Relaxed surfaces of Be2TePo (P3m1)

Miller indices refer to the conventional cell with roughly a = 4.0 Å, c = 6.7 Å. A slab's termination, or an adsorbate's site, needn't be the most stable one. Unless it was free, the lattice is the bulk crystal's, which may come from another functional.

A (10-10) slab (8 Be, 4 Po and 4 Te atoms), relaxed in r2SCAN+rVV10 with the first 8 atoms held:
16
Lattice="4.0441 0 0 0 6.6801 0 0 0 25.9744" pbc="T T F"
Te 0 2.434 10.652
Be 0 6.67 10.652
Be 2.022 3.225 11.82
Po 2.022 5.768 11.82
Te 2.022 2.434 14.155
Be 2.022 6.67 14.155
Be 0 3.225 15.322
Po 0 5.768 15.322
Te 2.022 2.525 7.075
Be 2.022 0.304 7.674
Be 0 3.141 8.293
Po 0 5.744 8.258
Te 0 2.408 17.662
Be 0 6.566 17.733
Be 2.022 3.58 18.234
Po 2.022 5.845 19.047

A (11-20) slab (14 Be, 7 Po and 7 Te atoms), relaxed in r2SCAN+rVV10:
28
Lattice="6.6801 0 0 0 7.0046 0 0 0 26.4324" pbc="T T F"
Po 5.763 2.221 6.897
Te 2.423 4.705 7.117
Be 0.159 4.287 7.613
Be 3.48 2.671 7.688
Be 6.619 1.23 9.061
Po 5.727 5.865 9.139
Te 2.396 1.154 9.198
Be 3.173 5.806 9.159
Be 3.185 2.344 11.217
Po 5.732 2.342 11.164
Te 2.395 4.678 11.208
Be 6.628 4.689 11.189
Te 2.394 1.172 13.216
Be 6.629 1.189 13.216
Be 3.184 5.844 13.216
Po 5.727 5.853 13.216
Be 3.185 2.344 15.215
Te 2.395 4.678 15.224
Be 6.628 4.689 15.243
Po 5.732 2.342 15.268
Te 2.396 1.154 17.234
Be 3.173 5.806 17.273
Po 5.727 5.865 17.293
Be 6.619 1.23 17.372
Be 3.48 2.671 18.744
Be 0.159 4.287 18.819
Te 2.423 4.705 19.315
Po 5.763 2.221 19.536

A (10-10) slab (12 Be, 6 Po and 6 Te atoms), relaxed in r2SCAN+rVV10 with the first 8 atoms held:
24
Lattice="4.0441 0 0 0 6.6801 0 0 0 32.979" pbc="T T F"
Te 2.022 2.434 14.155
Be 2.022 6.67 14.155
Be 0 3.225 15.322
Po 0 5.768 15.322
Te 0 2.434 17.657
Be 0 6.67 17.657
Be 2.022 3.225 18.824
Po 2.022 5.768 18.824
Te 2.022 2.529 7.096
Be 2.022 0.306 7.681
Be 0 3.141 8.317
Po 0 5.746 8.261
Be 0 6.679 10.65
Te 0 2.437 10.681
Be 2.022 3.217 11.826
Po 2.022 5.765 11.81
Te 2.022 2.426 21.142
Be 2.022 6.655 21.172
Be 0 3.236 22.274
Po 0 5.777 22.358
Te 0 2.419 24.637
Be 0 6.577 24.762
Be 2.022 3.588 25.227
Po 2.022 5.846 26.07
